Relaxed structures from a DFT study of S substituting for Si at the coincidence interface of tetragonal WSi2(110) with Si-terminated 3C-SiC(111)

They can include metastable forms and reference structures, such as a clean host or a free molecule. Learned potentials proposed many of the starting structures, and made any amorphous part.

A periodic cell (C36SSi83W24), relaxed in r2SCAN with the first 30 atoms held:
144
Lattice="9.0288 0 0 4.4595 7.8506 0 -0.4558 -0.2653 24.1476" pbc="T T T"
Si -0.055 -0.036 20.827
Si 7.448 2.585 20.827
Si 1.467 2.605 20.884
Si 4.468 2.589 20.877
Si 2.936 5.221 20.877
Si 5.922 5.197 20.877
Si 2.953 -0.04 21.004
Si 5.972 -0.029 20.993
Si 8.93 5.203 21.004
C 8.975 1.719 21.373
C 4.418 4.322 21.438
C 2.96 1.753 21.627
C 5.986 1.76 21.574
C 7.391 4.273 21.568
C 10.493 4.323 21.627
C 5.844 6.931 21.568
C 8.92 6.942 21.581
C 11.993 6.951 21.574
Si 8.912 1.683 23.246
Si 4.374 4.296 23.319
Si 4.36 1.635 23.593
W 6.633 2.965 23.634
Si 11.082 5.598 23.593
W 4.332 6.918 23.634
Si 2.108 0.339 23.692
Si 6.671 0.378 23.738
W 2.113 2.98 23.669
Si 8.842 4.28 23.692
Si 6.616 5.601 23.697
W 8.863 6.909 23.809
Si 1.435 -0.019 1.742
Si 1.454 2.597 1.691
Si 5.96 2.61 1.722
Si 3.681 3.893 1.685
Si 8.199 3.872 1.742
Si 3.69 6.508 1.722
W 3.712 1.28 1.798
W 8.227 1.284 1.805
W 5.937 5.206 1.781
W 10.453 5.211 1.798
Si 8.185 6.515 1.808
Si 10.442 7.828 1.806
Si 2.594 0.635 4.02
Si 7.117 0.638 4.02
Si 4.829 1.935 4.024
Si 9.346 1.935 4.027
W 2.57 3.247 4.023
W 7.082 3.246 4.033
Si 4.821 4.557 4.008
Si 9.34 4.558 4.02
Si 7.053 5.856 4.018
Si 11.575 5.859 4.024
W 4.798 7.17 4.033
W 9.316 7.173 4.056
Si 1.464 -0.024 6.293
Si 5.978 -0.025 6.327
W 3.721 1.275 6.288
W 8.232 1.287 6.29
Si 1.453 2.597 6.272
Si 5.968 2.593 6.293
Si 3.684 3.895 6.28
Si 8.208 3.9 6.293
W 5.95 5.214 6.271
W 10.453 5.222 6.288
Si 3.68 6.525 6.293
Si 8.207 6.528 6.307
W 7.093 3.233 8.524
W 2.599 3.264 8.455
Si 4.812 4.552 8.493
Si 7.085 5.875 8.531
W 4.792 7.187 8.524
Si 2.577 0.672 8.604
Si 4.825 1.929 8.592
Si 9.361 1.945 8.554
Si 9.363 4.526 8.604
Si 11.566 5.859 8.592
W 9.327 7.18 8.605
Si 7.128 0.645 8.654
W 5.936 5.206 10.621
Si 3.729 3.922 10.703
W 3.646 1.34 10.844
W 8.276 1.313 10.825
Si 5.96 2.622 10.835
Si 8.12 3.951 10.787
W 10.472 5.124 10.844
Si 3.701 6.503 10.835
Si 8.178 6.511 10.838
Si 5.923 7.725 10.787
Si 5.993 -0.016 11.012
S 1.438 2.589 11.389
Si 5.936 5.206 13.158
Si -0.082 0.029 13.268
Si 3.019 0.042 13.293
Si 4.395 2.514 13.261
Si 7.491 2.53 13.268
Si 2.834 5.195 13.261
Si 9.034 5.22 13.293
Si 5.973 -0.028 13.363
Si 1.43 2.583 13.585
C 4.408 4.316 13.827
C 5.951 1.721 13.95
C 7.471 4.328 13.853
C 11.942 6.94 13.95
C 5.931 6.974 13.853
C 8.938 6.953 13.987
C 2.943 1.718 14.093
C 8.957 1.709 14.078
C 10.454 4.326 14.093
Si 5.953 1.716 15.84
Si 4.426 4.327 15.76
Si 7.46 4.334 15.792
Si 11.939 6.943 15.84
Si 5.931 6.961 15.792
Si 2.958 1.713 15.939
Si 8.959 1.71 15.931
Si 10.457 4.341 15.939
Si 8.933 6.95 15.867
C 5.939 3.471 16.427
C 4.429 6.065 16.427
C 1.45 0.828 16.522
C 4.469 0.832 16.531
C 7.445 0.829 16.497
C 2.956 3.471 16.513
C 8.943 3.467 16.522
C 7.429 6.074 16.472
C 10.437 6.091 16.532
Si 5.942 3.464 18.327
Si 4.425 6.071 18.327
Si 1.453 0.835 18.392
Si 4.462 0.825 18.419
Si 7.451 0.832 18.371
Si 2.952 3.469 18.378
Si 8.95 3.466 18.392
Si 7.434 6.077 18.389
Si 10.428 6.088 18.419
C -0.061 -0.044 18.962
C 1.452 2.596 19.003
C 4.452 2.576 19.002
C 7.439 2.584 18.962
C 2.917 5.214 19.002
C 5.929 5.201 18.987
C 2.944 -0.032 19.074
C 5.973 -0.028 19.083
C 8.933 5.191 19.075

A periodic cell (C36SSi83W24), relaxed in r2SCAN with the first 30 atoms held:
144
Lattice="9.0288 0 0 4.4595 7.8506 0 -0.4558 -0.2653 24.1476" pbc="T T T"
Si -0.055 -0.036 20.827
Si 7.448 2.585 20.827
Si 1.467 2.605 20.884
Si 4.468 2.589 20.877
Si 2.936 5.221 20.877
Si 5.922 5.197 20.877
Si 2.953 -0.04 21.004
Si 5.972 -0.029 20.993
Si 8.93 5.203 21.004
C 8.975 1.719 21.373
C 4.418 4.322 21.438
C 2.96 1.753 21.627
C 5.986 1.76 21.574
C 7.391 4.273 21.568
C 10.493 4.323 21.627
C 5.844 6.931 21.568
C 8.92 6.942 21.581
C 11.993 6.951 21.574
Si 8.912 1.683 23.246
Si 4.374 4.296 23.319
Si 4.36 1.635 23.593
W 6.633 2.965 23.634
Si 11.082 5.598 23.593
W 4.332 6.918 23.634
Si 2.108 0.339 23.692
Si 6.671 0.378 23.738
W 2.113 2.98 23.669
Si 8.842 4.28 23.692
Si 6.616 5.601 23.697
W 8.863 6.909 23.809
Si 5.955 2.607 1.72
Si 10.479 2.595 1.69
Si 3.674 3.889 1.688
Si 8.194 3.869 1.743
Si 3.686 6.506 1.72
Si 5.89 7.829 1.742
W 3.707 1.278 1.797
W 8.224 1.282 1.804
W 5.928 5.201 1.779
W 10.449 5.207 1.797
Si 8.179 6.511 1.804
Si 10.439 7.827 1.805
Si 2.584 0.63 4.02
Si 7.112 0.636 4.018
Si 4.82 1.931 4.02
Si 9.341 1.932 4.026
W 2.559 3.24 4.028
W 7.074 3.242 4.032
Si 4.807 4.549 4.01
Si 9.331 4.552 4.02
Si 7.039 5.848 4.012
Si 11.566 5.853 4.02
W 4.79 7.165 4.032
W 9.305 7.167 4.048
Si 1.446 -0.03 6.291
Si 5.965 -0.032 6.279
W 3.691 1.294 6.288
W 8.216 1.278 6.288
Si 1.44 2.59 6.311
Si 5.952 2.588 6.291
Si 3.663 3.883 6.296
Si 8.194 3.888 6.291
W 5.921 5.197 6.271
W 10.454 5.186 6.288
Si 3.667 6.513 6.291
Si 8.185 6.516 6.287
W 7.08 3.227 8.524
Si 4.786 4.537 8.52
Si 7.06 5.86 8.499
W 4.781 7.178 8.524
W 9.277 7.151 8.45
Si 2.591 0.629 8.58
Si 7.091 0.623 8.553
Si 4.837 1.893 8.6
Si 9.321 1.921 8.649
W 2.542 3.231 8.612
Si 9.332 4.559 8.58
Si 11.542 5.887 8.6
W 5.939 5.208 10.621
Si 8.119 6.477 10.726
Si 1.465 -0.036 10.797
W 3.796 1.205 10.841
W 8.146 1.238 10.819
Si 5.958 2.71 10.807
Si 3.662 3.883 10.825
Si 8.198 3.907 10.798
W 10.428 5.322 10.841
Si 3.776 6.459 10.807
Si 1.426 2.582 11.101
S 5.985 -0.02 11.295
Si 5.958 5.219 13.151
Si -0.067 0.045 13.271
Si 3.038 0.065 13.282
Si 4.406 2.521 13.274
Si 7.512 2.536 13.271
Si 2.846 5.202 13.274
Si 9.063 5.225 13.282
Si 5.998 -0.013 13.475
Si 1.459 2.6 13.459
C 4.43 4.329 13.831
C 7.491 4.338 13.847
C 5.949 6.987 13.847
C 5.968 1.739 13.969
C 11.966 6.947 13.969
C 8.95 6.96 13.987
C 2.952 1.732 14.086
C 8.988 1.727 14.059
C 10.471 4.327 14.086
Si 4.439 4.335 15.766
Si 7.475 4.341 15.789
Si 5.944 6.971 15.789
Si 2.964 1.725 15.925
Si 5.965 1.729 15.861
Si 8.982 1.724 15.913
Si 10.471 4.341 15.925
Si 11.956 6.948 15.861
Si 8.942 6.956 15.874
C 5.953 3.483 16.431
C 4.446 6.072 16.431
C 1.463 0.837 16.518
C 4.477 0.84 16.531
C 7.464 0.84 16.495
C 2.968 3.478 16.512
C 8.956 3.474 16.518
C 7.438 6.08 16.47
C 10.448 6.093 16.531
Si 5.95 3.47 18.331
Si 4.434 6.075 18.331
Si 1.46 0.841 18.389
Si 4.468 0.83 18.42
Si 7.461 0.838 18.371
Si 2.958 3.472 18.376
Si 8.959 3.47 18.389
Si 7.441 6.082 18.39
Si 10.435 6.09 18.42
C -0.053 -0.04 18.962
C 1.459 2.6 19.002
C 4.458 2.58 19.002
C 7.446 2.589 18.962
C 2.923 5.217 19.002
C 5.936 5.206 18.989
C 2.95 -0.028 19.073
C 5.98 -0.024 19.081
C 8.939 5.194 19.073

A periodic cell (C36SSi83W24), relaxed in r2SCAN with the first 30 atoms held:
144
Lattice="9.0288 0 0 4.4595 7.8506 0 -0.4558 -0.2653 24.1476" pbc="T T T"
Si -0.055 -0.036 20.827
Si 7.448 2.585 20.827
Si 1.467 2.605 20.884
Si 4.468 2.589 20.877
Si 2.936 5.221 20.877
Si 5.922 5.197 20.877
Si 2.953 -0.04 21.004
Si 5.972 -0.029 20.993
Si 8.93 5.203 21.004
C 8.975 1.719 21.373
C 4.418 4.322 21.438
C 2.96 1.753 21.627
C 5.986 1.76 21.574
C 7.391 4.273 21.568
C 10.493 4.323 21.627
C 5.844 6.931 21.568
C 8.92 6.942 21.581
C 11.993 6.951 21.574
Si 8.912 1.683 23.246
Si 4.374 4.296 23.319
Si 4.36 1.635 23.593
W 6.633 2.965 23.634
Si 11.082 5.598 23.593
W 4.332 6.918 23.634
Si 2.108 0.339 23.692
Si 6.671 0.378 23.738
W 2.113 2.98 23.669
Si 8.842 4.28 23.692
Si 6.616 5.601 23.697
W 8.863 6.909 23.809
Si 1.434 -0.018 1.743
Si 1.455 2.599 1.694
Si 5.96 2.612 1.723
Si 3.679 3.894 1.689
Si 8.198 3.874 1.745
Si 3.69 6.511 1.724
W 3.712 1.282 1.802
W 8.228 1.286 1.811
W 5.936 5.207 1.787
W 10.453 5.212 1.803
Si 8.185 6.516 1.81
Si 10.442 7.83 1.807
Si 2.594 0.639 4.023
Si 7.119 0.643 4.026
Si 4.831 1.939 4.021
Si 9.346 1.938 4.034
W 2.568 3.25 4.037
W 7.083 3.25 4.044
Si 4.82 4.559 4.015
Si 9.34 4.561 4.024
Si 7.049 5.857 4.021
Si 11.574 5.861 4.025
W 4.799 7.172 4.043
W 9.315 7.174 4.063
Si 1.454 -0.023 6.298
Si 5.979 -0.017 6.317
W 3.718 1.295 6.29
W 8.232 1.283 6.305
Si 1.454 2.603 6.299
Si 5.969 2.599 6.303
Si 3.683 3.896 6.298
Si 8.203 3.901 6.299
W 5.937 5.219 6.293
W 10.46 5.213 6.308
Si 3.678 6.525 6.288
Si 8.206 6.532 6.301
Si 2.618 0.659 8.523
W 7.082 3.25 8.545
Si 4.803 4.561 8.54
Si 7.099 5.868 8.53
Si 7.12 0.639 8.642
Si 4.836 1.937 8.604
Si 9.344 1.963 8.602
W 2.563 3.248 8.558
Si 9.34 4.567 8.592
Si 11.57 5.872 8.601
W 4.829 7.202 8.582
W 9.326 7.192 8.555
W 5.936 5.268 10.645
S 1.448 -0.047 10.752
W 3.687 1.258 10.828
W 8.241 1.27 10.805
Si 5.951 2.633 10.841
Si 3.677 3.88 10.813
Si 8.192 3.9 10.807
W 10.454 5.218 10.826
Si 8.239 6.472 10.848
Si 3.629 6.471 10.865
Si 5.969 0.005 11.011
Si 1.437 2.687 11.073
Si 5.941 5.203 13.17
Si -0.111 0.01 13.28
Si 3.032 0.027 13.284
Si 4.392 2.508 13.268
Si 7.491 2.533 13.272
Si 2.829 5.195 13.267
Si 9.044 5.215 13.293
Si 5.97 -0.028 13.37
Si 1.444 2.56 13.456
C 4.408 4.314 13.826
C 5.924 6.978 13.835
C 5.952 1.724 13.949
C 7.476 4.327 13.854
C 8.941 6.943 13.993
C 11.927 6.931 13.97
C 2.944 1.706 14.08
C 8.962 1.706 14.05
C 10.456 4.3 14.071
Si 5.952 1.716 15.842
Si 4.424 4.323 15.763
Si 7.461 4.332 15.793
Si 5.927 6.96 15.783
Si 2.955 1.71 15.923
Si 8.964 1.711 15.91
Si 10.458 4.327 15.919
Si 8.935 6.945 15.868
Si 11.933 6.939 15.851
C 5.939 3.47 16.427
C 4.429 6.063 16.426
C 1.449 0.827 16.513
C 4.468 0.829 16.528
C 7.448 0.829 16.491
C 2.955 3.465 16.508
C 8.944 3.462 16.515
C 7.425 6.073 16.468
C 10.434 6.078 16.531
Si 5.942 3.463 18.328
Si 4.425 6.069 18.327
Si 1.453 0.834 18.386
Si 4.462 0.824 18.416
Si 7.452 0.832 18.367
Si 2.951 3.466 18.374
Si 8.951 3.463 18.387
Si 7.432 6.076 18.387
Si 10.427 6.082 18.418
C -0.06 -0.044 18.96
C 1.452 2.594 19.002
C 4.452 2.575 19.001
C 7.439 2.583 18.961
C 2.917 5.211 19.002
C 5.928 5.2 18.988
C 2.944 -0.033 19.072
C 5.974 -0.03 19.08
C 8.932 5.188 19.073

A periodic cell (C36SSi83W24), relaxed in r2SCAN with the first 30 atoms held:
144
Lattice="9.0288 0 0 4.4595 7.8506 0 -0.4558 -0.2653 24.1476" pbc="T T T"
Si -0.055 -0.036 20.827
Si 7.448 2.585 20.827
Si 1.467 2.605 20.884
Si 4.468 2.589 20.877
Si 2.936 5.221 20.877
Si 5.922 5.197 20.877
Si 2.953 -0.04 21.004
Si 5.972 -0.029 20.993
Si 8.93 5.203 21.004
C 8.975 1.719 21.373
C 4.418 4.322 21.438
C 2.96 1.753 21.627
C 5.986 1.76 21.574
C 7.391 4.273 21.568
C 10.493 4.323 21.627
C 5.844 6.931 21.568
C 8.92 6.942 21.581
C 11.993 6.951 21.574
Si 8.912 1.683 23.246
Si 4.374 4.296 23.319
Si 4.36 1.635 23.593
W 6.633 2.965 23.634
Si 11.082 5.598 23.593
W 4.332 6.918 23.634
Si 2.108 0.339 23.692
Si 6.671 0.378 23.738
W 2.113 2.98 23.669
Si 8.842 4.28 23.692
Si 6.616 5.601 23.697
W 8.863 6.909 23.809
Si 1.428 -0.019 1.745
Si 5.953 2.61 1.724
Si 10.478 2.598 1.692
Si 3.673 3.893 1.69
Si 8.191 3.872 1.744
Si 3.684 6.51 1.722
W 3.705 1.281 1.803
W 8.221 1.285 1.812
W 5.929 5.206 1.787
W 10.447 5.21 1.802
Si 8.179 6.516 1.808
Si 10.436 7.829 1.808
Si 2.582 0.637 4.023
Si 7.108 0.642 4.027
Si 4.816 1.937 4.026
Si 9.335 1.938 4.034
W 2.557 3.247 4.038
W 7.069 3.248 4.044
Si 4.808 4.558 4.015
Si 9.326 4.557 4.019
Si 7.037 5.855 4.02
Si 11.562 5.86 4.026
W 4.787 7.171 4.043
W 9.302 7.175 4.063
Si 1.445 -0.022 6.29
Si 5.959 -0.02 6.31
W 3.695 1.288 6.308
W 8.218 1.284 6.304
Si 1.433 2.599 6.307
Si 5.953 2.598 6.301
Si 3.659 3.892 6.296
Si 8.187 3.897 6.303
W 5.922 5.217 6.293
W 10.435 5.209 6.29
Si 3.668 6.53 6.299
Si 8.184 6.524 6.303
W 7.072 3.252 8.549
Si 4.784 4.531 8.522
Si 7.053 5.88 8.548
Si 11.526 5.858 8.523
Si 2.576 0.645 8.594
Si 7.082 0.654 8.61
Si 4.811 1.939 8.599
Si 9.333 1.935 8.641
W 2.536 3.251 8.557
Si 9.325 4.559 8.6
W 4.749 7.166 8.58
W 9.307 7.181 8.555
W 5.885 5.251 10.645
Si 1.53 0.024 10.844
W 3.71 1.284 10.823
W 8.212 1.254 10.812
Si 5.966 2.639 10.83
Si 3.665 3.824 10.843
Si 8.195 3.928 10.818
W 10.477 5.239 10.831
S 3.709 6.526 10.77
Si 8.176 6.507 10.812
Si 5.89 0.04 10.989
Si 1.419 2.621 11.107
Si 5.965 5.204 13.174
Si 6.008 -0.038 13.342
Si -0.048 0.055 13.288
Si 3.042 0.057 13.286
Si 4.413 2.509 13.269
Si 7.507 2.527 13.273
Si 2.854 5.183 13.269
Si 9.069 5.226 13.287
Si 1.452 2.6 13.464
C 4.435 4.314 13.835
C 7.499 4.329 13.846
C 5.955 6.979 13.849
C 5.971 1.712 13.944
C 11.979 6.937 13.931
C 8.96 6.958 13.973
C 2.952 1.727 14.081
C 8.984 1.729 14.072
C 10.474 4.326 14.09
Si 5.967 1.713 15.838
Si 4.442 4.326 15.767
Si 7.479 4.334 15.791
Si 11.958 6.944 15.831
Si 5.946 6.964 15.794
Si 2.966 1.72 15.922
Si 8.979 1.72 15.92
Si 10.472 4.339 15.928
Si 8.949 6.954 15.858
C 5.956 3.469 16.423
C 4.445 6.066 16.426
C 1.464 0.832 16.517
C 4.479 0.835 16.525
C 7.464 0.83 16.488
C 2.969 3.473 16.512
C 8.959 3.471 16.523
C 7.444 6.076 16.466
C 10.453 6.093 16.523
Si 5.951 3.464 18.326
Si 4.433 6.072 18.327
Si 1.461 0.837 18.389
Si 4.469 0.826 18.414
Si 7.46 0.833 18.365
Si 2.959 3.469 18.376
Si 8.96 3.468 18.391
Si 7.443 6.079 18.387
Si 10.437 6.09 18.413
C -0.053 -0.042 18.961
C 1.46 2.597 19.003
C 4.459 2.577 19.001
C 7.447 2.584 18.961
C 2.924 5.215 19
C 5.937 5.202 18.985
C 2.951 -0.031 19.072
C 5.981 -0.026 19.08
C 8.942 5.193 19.073

A periodic cell (C36SSi83W24), relaxed in r2SCAN with the first 30 atoms held:
144
Lattice="9.0288 0 0 4.4595 7.8506 0 -0.4558 -0.2653 24.1476" pbc="T T T"
Si -0.055 -0.036 20.827
Si 7.448 2.585 20.827
Si 1.467 2.605 20.884
Si 4.468 2.589 20.877
Si 2.936 5.221 20.877
Si 5.922 5.197 20.877
Si 2.953 -0.04 21.004
Si 5.972 -0.029 20.993
Si 8.93 5.203 21.004
C 8.975 1.719 21.373
C 4.418 4.322 21.438
C 2.96 1.753 21.627
C 5.986 1.76 21.574
C 7.391 4.273 21.568
C 10.493 4.323 21.627
C 5.844 6.931 21.568
C 8.92 6.942 21.581
C 11.993 6.951 21.574
Si 8.912 1.683 23.246
Si 4.374 4.296 23.319
Si 4.36 1.635 23.593
W 6.633 2.965 23.634
Si 11.082 5.598 23.593
W 4.332 6.918 23.634
Si 2.108 0.339 23.692
Si 6.671 0.378 23.738
W 2.113 2.98 23.669
Si 8.842 4.28 23.692
Si 6.616 5.601 23.697
W 8.863 6.909 23.809
Si 1.436 -0.019 1.744
Si 1.457 2.599 1.693
Si 5.961 2.611 1.723
Si 3.68 3.893 1.687
Si 8.199 3.873 1.744
Si 3.692 6.51 1.723
W 3.713 1.282 1.803
W 8.229 1.285 1.81
W 5.937 5.206 1.787
W 10.454 5.211 1.803
Si 8.187 6.516 1.808
Si 10.443 7.829 1.807
Si 2.597 0.638 4.023
Si 7.123 0.643 4.024
Si 4.831 1.939 4.025
Si 9.349 1.938 4.032
W 2.571 3.248 4.041
W 7.085 3.248 4.042
Si 4.82 4.557 4.009
Si 9.343 4.56 4.023
Si 7.052 5.856 4.021
Si 11.577 5.86 4.025
W 4.801 7.172 4.042
W 9.318 7.175 4.064
Si 1.461 -0.022 6.296
Si 5.988 -0.018 6.297
W 3.722 1.282 6.308
W 8.234 1.29 6.305
Si 1.458 2.601 6.301
Si 5.97 2.6 6.301
Si 3.683 3.895 6.301
Si 8.209 3.899 6.296
W 5.941 5.21 6.28
W 10.459 5.221 6.308
Si 3.686 6.524 6.302
Si 8.212 6.532 6.303
W 7.09 3.249 8.531
Si 4.811 4.553 8.549
Si 7.061 5.862 8.476
W 4.804 7.178 8.531
Si 7.127 0.645 8.624
Si 2.581 0.657 8.587
Si 4.836 1.941 8.592
Si 9.357 1.944 8.622
W 2.57 3.248 8.567
Si 9.351 4.538 8.587
Si 11.581 5.864 8.592
W 9.313 7.173 8.61
W 5.98 5.233 10.644
W 3.725 1.219 10.835
W 8.245 1.296 10.797
Si 5.972 2.638 10.825
Si 3.702 3.907 10.819
W 10.405 5.254 10.835
Si 3.72 6.508 10.825
S 8.253 6.556 10.762
Si 1.426 0.003 10.861
Si 8.212 3.856 10.861
Si 6.083 0.037 11.008
Si 1.482 2.615 11.078
Si 5.945 5.211 13.165
Si -0.085 0.028 13.274
Si 5.955 -0.038 13.348
Si 2.992 0.058 13.304
Si 4.399 2.507 13.272
Si 7.489 2.529 13.274
Si 2.83 5.202 13.272
Si 9.034 5.189 13.304
Si 1.451 2.596 13.457
C 4.41 4.318 13.821
C 5.95 1.712 13.946
C 7.466 4.319 13.871
C 11.934 6.944 13.947
C 5.92 6.974 13.871
C 8.973 1.718 14.046
C 8.914 6.939 13.957
C 2.941 1.728 14.089
C 10.461 4.319 14.089
Si 5.951 1.713 15.839
Si 4.424 4.325 15.764
Si 7.457 4.33 15.8
Si 11.935 6.944 15.84
Si 5.926 6.961 15.8
Si 2.953 1.719 15.928
Si 8.968 1.715 15.907
Si 10.459 4.334 15.928
Si 8.924 6.945 15.851
C 5.936 3.467 16.428
C 4.424 6.064 16.428
C 1.449 0.831 16.518
C 4.465 0.828 16.521
C 7.451 0.833 16.486
C 2.955 3.471 16.515
C 8.945 3.465 16.518
C 7.425 6.072 16.474
C 10.432 6.089 16.521
Si 5.94 3.462 18.328
Si 4.422 6.07 18.328
Si 1.452 0.837 18.389
Si 4.461 0.823 18.413
Si 7.453 0.834 18.365
Si 2.951 3.468 18.378
Si 8.952 3.465 18.389
Si 7.433 6.077 18.389
Si 10.425 6.088 18.413
C -0.061 -0.043 18.96
C 1.452 2.596 19.004
C 4.45 2.574 19.001
C 7.439 2.584 18.96
C 2.914 5.214 19.001
C 5.927 5.2 18.987
C 2.943 -0.032 19.073
C 5.974 -0.027 19.078
C 8.932 5.19 19.073

A periodic cell (C36SSi83W24), relaxed in r2SCAN with the first 30 atoms held:
144
Lattice="9.0288 0 0 4.4595 7.8506 0 -0.4558 -0.2653 24.1476" pbc="T T T"
Si -0.055 -0.036 20.827
Si 7.448 2.585 20.827
Si 1.467 2.605 20.884
Si 4.468 2.589 20.877
Si 2.936 5.221 20.877
Si 5.922 5.197 20.877
Si 2.953 -0.04 21.004
Si 5.972 -0.029 20.993
Si 8.93 5.203 21.004
C 8.975 1.719 21.373
C 4.418 4.322 21.438
C 2.96 1.753 21.627
C 5.986 1.76 21.574
C 7.391 4.273 21.568
C 10.493 4.323 21.627
C 5.844 6.931 21.568
C 8.92 6.942 21.581
C 11.993 6.951 21.574
Si 8.912 1.683 23.246
Si 4.374 4.296 23.319
Si 4.36 1.635 23.593
W 6.633 2.965 23.634
Si 11.082 5.598 23.593
W 4.332 6.918 23.634
Si 2.108 0.339 23.692
Si 6.671 0.378 23.738
W 2.113 2.98 23.669
Si 8.842 4.28 23.692
Si 6.616 5.601 23.697
W 8.863 6.909 23.809
Si 5.955 2.607 1.723
Si 10.48 2.595 1.692
Si 3.675 3.889 1.687
Si 8.194 3.869 1.744
Si 3.686 6.506 1.723
Si 5.89 7.829 1.743
W 3.707 1.278 1.803
W 8.223 1.281 1.811
W 5.931 5.202 1.786
W 10.449 5.207 1.803
Si 8.182 6.513 1.807
Si 10.438 7.826 1.808
Si 2.586 0.63 4.022
Si 7.111 0.635 4.025
Si 4.82 1.93 4.024
Si 9.337 1.93 4.031
W 2.559 3.24 4.038
W 7.074 3.242 4.041
Si 4.811 4.551 4.014
Si 9.331 4.553 4.023
Si 7.043 5.85 4.013
Si 11.566 5.853 4.024
W 4.79 7.165 4.041
W 9.306 7.167 4.065
Si 1.448 -0.034 6.299
Si 5.965 -0.033 6.313
W 3.695 1.288 6.306
W 8.217 1.278 6.303
Si 1.434 2.586 6.284
Si 5.957 2.587 6.295
Si 3.662 3.882 6.296
Si 8.192 3.891 6.299
W 5.932 5.204 6.278
W 10.451 5.192 6.306
Si 3.669 6.518 6.295
Si 8.191 6.518 6.306
W 7.076 3.237 8.53
Si 4.812 4.552 8.469
W 4.787 7.17 8.529
Si 2.584 0.625 8.582
Si 7.097 0.627 8.626
Si 4.837 1.908 8.593
Si 9.332 1.927 8.621
W 2.57 3.247 8.614
Si 9.326 4.554 8.582
Si 7.063 5.862 8.554
Si 11.555 5.88 8.593
W 9.308 7.168 8.561
W 5.899 5.184 10.643
Si 1.457 -0.047 10.799
W 3.7 1.315 10.827
W 8.191 1.264 10.801
S 3.588 3.839 10.777
Si 8.185 3.906 10.799
W 10.477 5.183 10.828
Si 8.141 6.49 10.82
Si 6 2.586 10.877
Si 3.689 6.556 10.878
Si 5.939 -0.047 10.998
Si 1.338 2.53 11.094
Si 5.949 5.214 13.158
Si -0.071 0.042 13.27
Si 3.029 0.055 13.291
Si 4.445 2.513 13.285
Si 7.508 2.533 13.27
Si 2.858 5.239 13.285
Si 9.05 5.222 13.291
Si 5.981 -0.023 13.368
Si 1.477 2.611 13.457
C 4.42 4.324 13.821
C 7.485 4.332 13.848
C 5.941 6.984 13.848
C 5.98 1.719 13.969
C 8.996 1.732 14.045
C 8.942 6.955 13.979
C 11.955 6.966 13.969
C 2.967 1.731 14.078
C 10.477 4.34 14.078
Si 4.436 4.332 15.761
Si 7.472 4.339 15.79
Si 5.941 6.969 15.79
Si 2.969 1.723 15.924
Si 5.969 1.719 15.852
Si 8.983 1.724 15.907
Si 10.471 4.346 15.924
Si 8.941 6.955 15.864
Si 11.95 6.957 15.852
C 5.95 3.477 16.426
C 4.44 6.072 16.426
C 1.463 0.837 16.513
C 4.479 0.837 16.528
C 7.468 0.842 16.496
C 2.966 3.477 16.509
C 8.957 3.475 16.513
C 7.436 6.079 16.469
C 10.446 6.096 16.529
Si 5.949 3.469 18.328
Si 4.432 6.074 18.328
Si 1.46 0.841 18.387
Si 4.468 0.828 18.417
Si 7.463 0.839 18.37
Si 2.957 3.472 18.375
Si 8.959 3.47 18.387
Si 7.44 6.081 18.388
Si 10.434 6.091 18.417
C -0.052 -0.04 18.961
C 1.458 2.599 19.002
C 4.457 2.579 19
C 7.446 2.59 18.961
C 2.922 5.217 19
C 5.934 5.204 18.988
C 2.95 -0.029 19.072
C 5.981 -0.023 19.08
C 8.939 5.194 19.072
